Relaxed crystal structures

Mg2W3N5 (P-6m2), relaxed in r2SCAN:
{"group": "P-6m2", "cell": {"a": 2.914, "c": 13.335}, "sites": [["W", "1e", "2/3", "1/3", 0], ["N", "2h", "1/3", "2/3", 0.0973], ["Mg", "2g", 0, 0, 0.198], ["N", "2i", "2/3", "1/3", 0.2986], ["W", "2h", "1/3", "2/3", 0.3946], ["N", "1f", "2/3", "1/3", 0.5]]}

Mn2W3N5 (P-6m2), relaxed in r2SCAN:
{"group": "P-6m2", "cell": {"a": 2.893, "c": 14.015}, "sites": [["W", "1a", 0, 0, 0], ["N", "2h", "1/3", "2/3", 0.0931], ["Mn", "2g", 0, 0, 0.1975], ["N", "2i", "2/3", "1/3", 0.3073], ["W", "2g", 0, 0, 0.3983], ["N", "1f", "2/3", "1/3", 0.5]]}

MgMnW3N5 (R3m), relaxed in r2SCAN:
{"group": "R3m", "cell": {"a": 2.902, "c": 41.051}, "sites": [["W", "3a", 0, 0, 0], ["N", "3a", 0, 0, 0.3649], ["Mn", "3a", 0, 0, 0.0675], ["N", "3a", 0, 0, 0.7715], ["W", "3a", 0, 0, 0.1358], ["N", "3a", 0, 0, 0.8371], ["W", "3a", 0, 0, 0.2048], ["N", "3a", 0, 0, 0.9027], ["Mg", "3a", 0, 0, 0.6028], ["N", "3a", 0, 0, 0.3015]]}

MgMnW3N5 (P63mc), relaxed in r2SCAN:
{"group": "P6_3mc", "cell": {"a": 2.906, "c": 27.258}, "sites": [["W", "2a", 0, 0, 0], ["N", "2b", "1/3", "2/3", 0.5474], ["Mn", "2b", "1/3", "2/3", 0.1], ["N", "2a", 0, 0, 0.156], ["W", "2b", "1/3", "2/3", 0.2026], ["N", "2a", 0, 0, 0.2548], ["W", "2b", "1/3", "2/3", 0.3065], ["N", "2a", 0, 0, 0.3535], ["Mg", "2b", "1/3", "2/3", 0.9036], ["N", "2b", "1/3", "2/3", 0.4521]]}

MgMnW3N5 (Cm), relaxed in r2SCAN:
{"group": "Cm", "cell": {"a": 5.026, "b": 2.9, "c": 14.112, "beta": 97.27}, "sites": [["Mg", "2a", 0, 0, 0], ["Mn", "2a", 0.0937, 0, 0.3825], ["W", "2a", 0.4, 0, 0.1876], ["W", "2a", 0.5276, 0, 0.6084], ["W", "2a", 0.5993, 0, 0.8104], ["N", "2a", 0.1637, 0, 0.5223], ["N", "2a", 0.2302, 0, 0.7095], ["N", "2a", 0.2986, 0, 0.9021], ["N", "2a", 0.7002, 0, 0.0941], ["N", "2a", 0.7658, 0, 0.2796]]}

MgMnW3N5 (P3m1), relaxed in r2SCAN:
{"group": "P3m1", "cell": {"a": 2.897, "c": 13.684}, "sites": [["W", "1a", 0, 0, 0], ["N", "1b", "1/3", "2/3", 0.0942], ["Mn", "1a", 0, 0, 0.2054], ["N", "1c", "2/3", "1/3", 0.3067], ["W", "1b", "1/3", "2/3", 0.4027], ["N", "1a", 0, 0, 0.5165], ["W", "1b", "1/3", "2/3", 0.6128], ["N", "1a", 0, 0, 0.7076], ["Mg", "1c", "2/3", "1/3", 0.8085], ["N", "1b", "1/3", "2/3", 0.9043]]}
